Relaxed structures: amorphous Zr61Sc29Y10 oxide

A learned potential made each cell by melting and quenching, and DFT then relaxed it at 0 K.

A cell of the glass, with its volume free (O65Sc10Y4Zr22), relaxed in r2SCAN+rVV10:
101
Lattice="10.8736 0 0 0 10.8736 0 0 0 10.8736" pbc="T T T"
Y 5.196 2.301 0.046
O 8.191 7.675 0.138
O 2.903 2.629 0.352
Zr 10.633 7.504 0.43
O 8.869 10.755 0.409
O 4.376 0.187 0.483
Sc 2.19 4.565 0.51
O 3.87 5.547 0.619
O 0.947 0.936 0.846
O 7.264 1.878 1.125
O 8.923 4.116 1.059
O 6.844 5.675 1.459
O 0.972 6.01 1.508
O 6.565 9.472 1.452
O 3.788 8.114 1.554
O 0.531 8.908 1.66
Sc 10.489 10.711 1.744
O 5.374 3.457 1.923
O 9.455 6.83 2.089
Zr 2.136 1.932 2.186
Zr 7.629 7.816 2.221
Zr 4.565 9.997 2.189
Zr 7.349 3.6 2.358
Sc 10.218 5.024 2.454
Sc 7.531 0.312 2.597
Y 4.745 5.727 2.568
O 3.064 3.801 2.831
Zr 2.04 7.89 2.779
O 9.363 1.016 2.941
O 3.835 1.153 2.917
O 0.616 3.275 2.918
O 1.126 0.514 3.429
O 8.468 9.259 3.41
O 6.197 7.228 3.459
O 5.857 10.529 3.572
O 2.805 6.304 3.677
O 6.872 2.164 3.829
O 8.578 4.554 3.781
O 3.192 9.413 3.767
Zr 4.775 2.736 3.946
Sc 10.629 1.792 4.242
O 5.614 4.573 4.205
O 0.765 8.452 4.284
Zr 1.871 4.504 4.43
O 0.061 5.641 4.407
Zr 1.658 10.204 5.176
O 3.182 3.196 5.299
Y 6.831 6.108 5.255
O 9.135 2.332 5.539
O 0.443 3.331 5.522
Sc 8.345 9.28 5.481
Zr 9.523 4.444 5.629
Y 5.179 10.253 5.589
O 7.361 0.039 5.836
O 0.161 0.538 5.941
O 5.229 1.747 5.876
Zr 0.298 7.236 5.87
O 6.709 8.27 6.024
O 3.117 0.311 6.143
Zr 7.26 2.002 6.149
O 9.107 6.38 6.125
O 1.997 5.699 6.234
O 7.359 4.148 6.452
O 9.85 8.694 6.63
O 1.63 8.774 6.643
O 5.3 6.258 6.774
Zr 3.421 2.175 7.078
Zr 10.379 1.918 7.347
Zr 3.47 5.763 7.603
O 4.395 3.923 7.701
O 10 3.964 7.66
O 5.049 9.695 7.657
O 1.534 2.412 7.949
O 0.353 6.798 7.939
O 8.251 1.794 7.955
Zr 5.954 7.879 8.059
Sc 6.286 4.658 8.156
Sc 9.187 7.53 8.254
O 3.314 7.711 8.406
O 7.669 8.838 8.537
O 7.592 6.189 8.625
Zr 1.373 8.682 8.688
O 4.246 1.562 8.881
Zr 0.41 4.877 8.872
O 5.132 6.137 9.232
O 10.319 1.362 9.323
O 2.397 5.237 9.306
O 2.268 10.449 9.252
Zr 4.309 10.494 9.343
O 10.399 8.672 9.585
O 6.636 0.51 9.798
Sc 1.399 1.711 9.938
O 6.983 3.685 9.878
O 9.931 5.918 10.017
O 5.324 8.687 10.021
Zr 8.299 1.58 10.071
O 0.624 3.643 10.424
Zr 3.813 7.214 10.426
Sc 7.38 9.514 10.42
O 1.764 7.649 10.453
Zr 7.959 5.497 10.654

A cell of the glass, with its volume free (O65Sc11Y3Zr22), relaxed in r2SCAN+rVV10:
101
Lattice="10.8731 0 0 0 10.8731 0 0 0 10.8731" pbc="T T T"
Sc 3.576 4.644 0.042
O 5.036 3.132 0.057
Zr 8.953 5.792 0.123
O 9.639 3.727 0.548
O 7.38 6.994 0.564
Zr 0.519 2.294 0.849
O 1.293 7.847 0.767
Zr 0.05 9.587 0.954
O 2.378 3.195 1.152
O 7.07 0.194 1.321
O 4.409 0.972 1.306
Zr 6.429 2.177 1.478
O 4.867 8.153 1.681
O 9.519 8.467 1.836
O 0.216 0.559 1.863
O 6.97 4.057 1.907
O 3.6 5.519 1.921
Zr 5.341 10.09 1.99
O 9.373 5.836 2.197
Y 2.892 7.649 2.521
Sc 7.583 7.783 2.495
O 8.341 1.908 2.615
O 0.285 3.526 2.617
Zr 9.04 3.767 2.8
Zr 2.221 4.253 2.903
O 0.971 9.018 2.916
Zr 10.531 7.311 3.222
O 5.91 1.161 3.312
O 1.323 6.123 3.3
O 6.865 9.526 3.268
Sc 5.718 4.764 3.372
O 6.365 6.553 3.419
O 4.114 3.443 3.615
O 3.724 10.18 3.599
Sc 1.01 0.045 3.724
Sc 3.948 1.411 3.768
Zr 7.794 0.397 3.978
O 1.842 1.857 4.174
O 8.743 7.5 4.24
O 7.647 4.346 4.345
O 9.99 10.806 4.31
O 9.708 2.949 4.666
O 3.114 7.608 4.794
O 2.134 4.366 4.99
Sc 7.4 6.255 5.143
O 0.161 7.6 5.28
O 5.338 4.988 5.527
O 7.206 1.575 5.595
Zr 0.619 3.027 5.595
O 8.097 9.94 5.598
O 1.54 10.095 5.592
O 4.304 1.669 5.707
Sc 1.704 6.365 5.736
Zr 3.394 9.382 5.651
Zr 10.094 9.373 5.764
Zr 3.927 3.674 5.966
Zr 8.271 3.234 6.11
O 6.146 7.47 6.072
O 0.279 4.928 6.496
O 8.32 5.255 6.754
O 5.258 10.198 6.785
Zr 6.944 9.029 6.951
Sc 5.761 1.421 7.159
O 1.758 2.628 7.206
O 9.931 2.64 7.22
O 3.002 5.296 7.158
O 8.976 8.038 7.216
O 3.437 8.336 7.397
Y 4.819 6.518 7.537
O 10.468 10.29 7.492
O 4.967 3.288 7.693
Zr 9.886 6.166 7.677
O 0.951 6.926 7.85
O 7.441 2.699 7.988
Zr 1.583 4.466 8.392
O 7.845 10.194 8.43
Y 1.069 0.753 8.512
O 6.019 8.076 8.638
O 3.121 0.203 8.713
Sc 4.485 9.646 8.802
Zr 9.583 9.162 8.959
O 10.452 4.685 9.053
O 5.505 0.862 9.179
Zr 9.113 3.052 9.258
Sc 6.132 3.745 9.335
O 2.739 3.231 9.514
O 9.74 7.168 9.641
O 7.868 4.784 9.655
O 5.058 5.585 9.688
Zr 1.789 7.662 9.664
O 0.625 9.452 9.728
O 10.52 1.783 9.869
O 2.08 5.673 10.004
O 3.643 8.139 9.991
Zr 7.224 0.094 10.207
Zr 3.653 1.54 10.308
O 7.517 2.141 10.504
Sc 5.571 7.511 10.634
O 5.687 9.652 10.679
O 9.148 10.093 10.678
O 1.814 0.918 10.762

A cell of the glass, with its volume free (O65Sc10Y4Zr22), relaxed in r2SCAN+rVV10:
101
Lattice="10.763 0 0 0 10.763 0 0 0 10.763" pbc="T T T"
O 9.138 6.755 0.044
O 9.437 9.26 0.133
O 0.486 3.17 0.26
Zr 0.198 7.664 0.287
Y 4.741 6.497 0.365
Sc 4.791 3.166 0.636
Zr 1.877 1.506 0.703
Sc 8.417 0.151 0.992
O 8.409 4.517 1.045
O 0.794 5.745 0.967
O 3.344 4.866 1.144
Zr 7.952 6.441 1.818
O 4.305 10.152 1.835
O 1.5 10.6 1.847
O 9.467 1.607 1.912
Zr 10.041 3.594 1.904
O 3.497 2.065 1.979
O 1.197 8.01 2.035
O 3.833 7.489 2.21
O 6.878 0.167 2.278
O 5.925 2.859 2.331
O 6.067 5.679 2.312
Sc 2.138 6.078 2.418
O 0.993 2.152 2.51
O 7.052 8.062 2.829
Zr 2.754 9.249 2.84
O 9.374 9.821 2.859
Zr 5.116 0.988 3.016
O 1.057 4.408 2.991
O 9.553 6.275 3.006
Zr 10.748 0.59 3.286
Sc 2.438 2.913 3.738
Zr 5.354 7.225 3.774
O 9.448 3.58 3.92
Zr 5.773 4.177 3.89
Sc 7.495 9.817 3.889
O 4.099 5.443 4.117
Y 10.271 8.107 4.093
O 3.465 0.051 4.217
O 1.279 6.706 4.267
O 1.042 9.696 4.282
O 4.482 2.614 4.532
Zr 10.738 5.088 4.606
O 6.12 0.342 4.725
O 3.642 8.215 4.732
O 9.345 0.907 4.857
O 6.609 5.92 4.903
O 1.371 1.6 5.033
O 6.963 3.241 5.296
O 1.911 4.298 5.341
O 6.221 8.412 5.286
Sc 2.837 6.364 5.536
O 8.713 9.008 5.517
Zr 8.872 2.672 5.745
O 9.526 6.469 5.73
Zr 2.198 10.502 5.753
Sc 5.771 1.745 6.108
O 10.327 4.015 6.31
Zr 7.592 7.037 6.417
Zr 9.313 10.561 6.714
Zr 1.483 2.916 6.819
Zr 5 8.904 6.847
O 7.721 1.311 6.911
O 1.535 6.657 6.995
O 0.442 9.938 6.966
O 4.223 6.865 7.088
O 3.431 3.305 7.344
O 2.327 1.047 7.444
O 10.265 1.733 7.368
O 2.935 9.252 7.359
O 5.171 0.116 7.569
O 6.96 5.496 7.712
Y 10.457 5.731 7.798
O 6.567 8.288 7.86
Y 4.948 4.747 8.008
O 5.791 2.58 8.054
O 8.793 7.082 8.316
O 8.474 10.126 8.422
O 0.975 3.833 8.556
Zr 2.631 7.422 8.558
Sc 3.944 1.733 8.661
Zr 1.383 10.461 8.777
Zr 6.954 0.951 8.927
O 9.153 4.219 8.94
Sc 10.105 2.484 9.309
O 3.443 5.702 9.377
O 0.955 6.407 9.462
Zr 8.014 8.479 9.636
Zr 7.739 5.311 9.685
O 1.362 8.736 9.72
O 4.143 8.287 9.888
O 3.002 0.249 9.974
O 0.432 0.863 10.012
O 8.386 1.624 10.094
O 3.062 2.871 10.193
O 5.823 4.581 10.151
O 5.33 1.412 10.302
Zr 1.852 4.662 10.319
O 6.766 10.039 10.317
O 6.805 7.066 10.699
Sc 4.726 10.082 10.653

A cell of the glass, with its volume free (O65Sc11Y3Zr22), relaxed in r2SCAN+rVV10:
101
Lattice="10.7281 0 0 0 10.7281 0 0 0 10.7281" pbc="T T T"
O 4.937 1.466 0.04
Y 4.364 5.155 0.176
Zr 10.593 4.973 0.449
O 8.986 6.199 0.545
Sc 2.126 7.669 0.463
Sc 2.184 2.788 0.737
O 8.789 3.66 0.842
O 6.111 6.476 0.751
O 6.033 3.723 1.126
O 10.387 0.206 1.183
O 6.283 9.935 1.27
Zr 8.346 10.12 1.269
O 2.398 0.818 1.517
Zr 4.521 0.284 1.551
Sc 7.488 5.088 1.622
O 4.032 8.993 1.559
O 7.928 8.114 1.742
Zr 9.828 2.183 1.795
O 3.248 6.532 1.812
O 3.467 3.854 1.935
O 0.728 3.762 1.965
O 0.603 6.283 1.964
Sc 5.796 8.062 2.025
O 1.311 8.795 2.002
O 8.148 1.106 2.375
Zr 9.729 7.402 2.632
O 5.419 1.458 2.964
Zr 2.1 5.136 2.984
O 8.73 5.742 3.145
O 9.67 9.489 3.054
Zr 0.855 10.506 3.076
Sc 2.981 8.308 3.165
Zr 4.954 3.482 3.334
O 6.241 5.068 3.278
O 0.209 1.636 3.403
O 8.53 3.082 3.882
O 4.842 7.933 3.913
O 7.342 9.799 4.04
O 2.855 10.225 4.013
Zr 7.27 1.347 4.242
O 2.107 6.893 4.303
O 3.329 2.475 4.396
O 3.8 4.876 4.424
O 1.154 4.345 4.713
Zr 7.686 4.911 4.714
O 9.957 7.527 4.674
O 6.282 3.132 5.136
O 0.423 10.086 5.074
Zr 9.157 9.442 5.228
Y 10.294 2.645 5.262
O 6.907 7 5.305
Zr 5.959 9.052 5.25
O 8.786 0.788 5.434
Zr 3.564 0.856 5.443
O 5.49 0.306 5.462
Sc 0.518 6.182 5.57
Sc 3.901 6.522 5.554
O 9.591 4.842 5.738
Sc 2.685 3.746 5.988
O 1.406 1.644 6.395
O 2.38 5.845 6.627
O 4.674 8.107 6.701
O 7.346 4.952 6.764
O 7.335 9.059 6.768
O 4.169 2.456 6.912
Zr 1.053 10.236 7.037
O 4.989 5.476 7.084
O 9.917 9.235 7.163
Zr 6.565 6.911 7.313
O 3.165 10.628 7.318
O 9.709 2.797 7.437
Zr 5.899 3.624 7.454
O 10.707 6.308 7.526
O 1.771 8.431 7.68
Zr 9.149 4.777 7.777
O 1.917 3.795 7.885
O 6.335 1.657 8.338
O 8.367 6.719 8.491
Zr 3.712 8.707 8.53
Zr 0.592 2.458 8.602
Zr 1.733 5.721 8.61
Sc 10.099 7.935 8.642
O 0.35 0.361 8.734
Zr 4.206 1.375 8.735
Y 7.147 10.264 8.711
O 7.498 3.967 8.984
O 6.076 7.938 9.039
O 4.968 10.23 9.03
O 10.578 4.451 9.227
O 4.884 3.584 9.288
O 3.344 6.839 9.518
O 2.436 1.705 9.659
O 0.599 6.936 10.031
O 8.707 9.042 10.011
O 2.42 9.369 10.086
Zr 6.812 2.593 10.32
Sc 7.592 7.376 10.333
O 7.884 0.871 10.451
O 2.091 4.677 10.512
Sc 1.233 0.158 10.575
O 0.287 2.326 10.709

A cell of the glass, with its volume free (O65Sc10Y4Zr22), relaxed in r2SCAN+rVV10:
101
Lattice="10.7579 0 0 0 10.7579 0 0 0 10.7579" pbc="T T T"
O 10.737 8.871 0.03
Zr 9.412 2.154 0.338
O 2.738 5.739 0.298
O 2.586 2.993 0.481
Zr 0.788 7.021 0.743
Y 4.37 7.679 0.744
O 7.422 1.725 0.898
O 2.36 8.337 0.922
O 0.312 1.058 1.037
O 0.126 3.719 1.063
O 9.468 6.413 1.112
Zr 7.2 10.429 1.122
O 5.493 3.362 1.156
Zr 1.245 9.961 1.336
Zr 3.823 4.422 1.422
O 5.505 9.312 1.521
O 2.8 0.773 1.554
Zr 1.384 2.387 2.116
O 4.67 6.056 2.206
O 7.241 7.26 2.154
O 9.076 2.54 2.485
Zr 9.727 4.845 2.452
O 1.034 5.95 2.496
O 0.195 8.437 2.487
Sc 6.818 2.735 2.672
O 8.328 9.856 2.664
O 7.693 4.629 2.751
Y 4.377 10.579 2.808
O 2.812 3.597 2.993
Sc 9 7.952 3.005
O 6.347 0.781 3.054
Zr 6.297 5.954 3.317
O 2.384 9.559 3.264
O 0.711 1.187 3.794
Zr 1.514 7.344 3.942
O 10.65 3.798 4.049
O 9.591 6.224 4.003
O 5.451 3.977 4.11
O 3.446 7.19 4.268
Zr 9.57 2.006 4.373
O 3.517 1.096 4.532
Sc 7.339 10.164 4.475
O 5.366 9.59 4.671
Sc 3.525 3.109 4.775
Zr 1.751 10.558 4.908
O 7.628 2.517 5.012
O 8.285 8.452 5.017
O 0.659 8.886 5.157
O 6.302 6.336 5.274
O 9.104 0.238 5.377
O 1.231 6.091 5.577
Sc 4.549 7.974 5.622
Zr 10.229 5.055 5.662
Zr 6.451 4.097 5.994
O 3.338 9.653 6.103
Zr 4.712 0.473 6.16
O 2.183 3.088 6.238
O 4.889 2.552 6.309
O 9.862 2.694 6.337
Sc 9.804 9.131 6.323
O 8.263 5.04 6.433
O 6.655 0.105 6.473
O 9.889 7.045 6.696
O 1.502 0.357 6.899
Sc 7.759 7.082 6.859
Zr 8.164 1.33 7.151
O 5.142 4.998 7.318
O 2.907 7.576 7.387
O 5.749 7.815 7.385
Zr 0.649 2.05 7.559
Sc 3.613 3.546 7.715
O 0.08 4.728 7.655
Zr 0.993 6.711 7.664
O 7.308 3.12 7.827
O 8.307 8.967 7.801
O 9.862 0.443 7.977
O 4.215 0.234 8.126
O 0.554 8.784 8.089
Zr 2.57 9.537 8.161
O 2.743 5.256 8.379
Sc 8.844 4.426 8.503
Zr 4.442 6.54 8.511
Y 6.117 9.645 8.735
O 2.19 2.45 8.79
O 8.129 6.266 8.846
O 7.256 0.84 8.924
O 10.278 2.783 9.267
O 4.606 2.911 9.355
O 4.146 8.536 9.391
Zr 9.537 9.607 9.363
O 0.484 6.332 9.633
Y 1.318 4.26 9.851
O 2.113 10.533 9.918
Zr 6.443 2.489 9.958
Zr 3.431 1.302 10.24
O 5.629 6.382 10.187
O 8.104 3.758 10.331
O 7.578 8.837 10.375
O 9.013 0.181 10.733
O 5.31 0.645 10.664
Sc 7.637 6.772 10.705

A cell of the glass, with its volume free (O63Sc10Y4Zr21), relaxed in r2SCAN+rVV10:
98
Lattice="10.7349 0 0 0 10.7349 0 0 0 10.7349" pbc="T T T"
Sc 5.962 0.465 0.003
Zr 2.393 0.806 0.09
Sc 7.085 3.298 0.198
O 9.181 9.748 0.254
O 7.874 5.326 0.43
O 3.973 10.347 0.467
Zr 9.618 1.152 0.742
O 7.356 7.914 0.681
Zr 0.262 8.494 0.72
O 5.537 4.776 0.854
O 0.851 10.518 0.902
O 8.919 3.083 1.126
O 2.905 5.04 1.129
O 2.594 2.461 1.325
Sc 9.629 5.013 1.382
O 4.583 7.214 1.366
O 5.828 2.073 1.492
O 0.613 4.135 1.791
Zr 6.669 6.323 1.83
O 6.179 10.191 1.788
O 0.332 6.758 1.899
Sc 7.975 9.274 2.125
O 2.335 8.821 2.199
O 8.345 0.614 2.296
Y 4.412 3.602 2.339
Zr 4.45 9.076 2.303
O 10.732 1.545 2.546
O 8.573 6.19 2.72
Y 2.449 6.602 2.679
O 10.006 8.974 2.653
Zr 1.312 2.986 3.215
O 6.497 8.015 3.163
Zr 6.381 1.044 3.275
Y 1.015 10.374 3.379
O 5.771 5.27 3.608
O 2.432 1.415 3.745
O 7.485 2.868 3.655
Zr 10.04 7.199 3.782
Sc 9.192 1.76 3.913
O 2.735 4.458 3.884
O 4.78 10.497 3.927
O 3.903 7.837 4.02
O 5.039 2.407 4.296
O 1.23 7.28 4.505
O 10.614 3.305 4.584
O 7.693 0.35 4.689
Sc 5.636 7.113 4.757
O 10.34 0.389 4.901
Zr 6.565 3.892 5.124
O 9.111 8.443 5.138
Zr 3.638 0.854 5.245
O 9.362 5.911 5.218
O 2.291 10.013 5.211
Zr 2.673 8.107 5.792
Sc 3.022 4.579 5.88
O 6.767 5.842 6.035
Zr 9.025 10.272 6.134
O 8.244 3.369 6.232
O 3.995 6.428 6.175
O 6.509 8.401 6.214
Zr 10.223 4.384 6.256
O 4.951 3.955 6.533
O 2.575 2.365 6.649
Zr 8.32 7.15 6.593
O 1.343 5.17 6.705
O 4.877 1.037 6.918
O 3.963 9.222 7.089
O 7.514 0.424 7.223
Zr 5.886 9.979 7.335
O 10.208 0.548 7.598
O 1.671 7.901 7.579
Sc 5.425 6.029 7.685
O 9.73 5.981 7.696
O 8.851 8.817 7.715
O 10.509 3.158 7.854
Zr 1.087 1.616 8.039
Y 8.504 2.083 8.156
Zr 4.361 2.72 8.154
O 7.302 6.829 8.556
Zr 0.787 6.478 8.762
O 2.172 -0.001 8.937
Sc 2.998 8.825 8.868
O 7.602 3.817 9.04
O 4.819 4.639 8.985
O 4.416 7.301 9.031
Sc 8.611 5.426 9.33
O 6.322 9.694 9.287
O 2.679 2.558 9.365
O 2.281 5.284 9.39
O 5.441 1.933 9.542
Zr 8.105 8.595 9.63
O 9.904 7.458 9.949
O 0.436 1.954 10.18
O 10.533 4.958 10.161
O 1.768 7.812 10.207
O 7.92 1.314 10.256
Zr 4.087 5.886 10.434
Zr 1.5 3.864 10.671
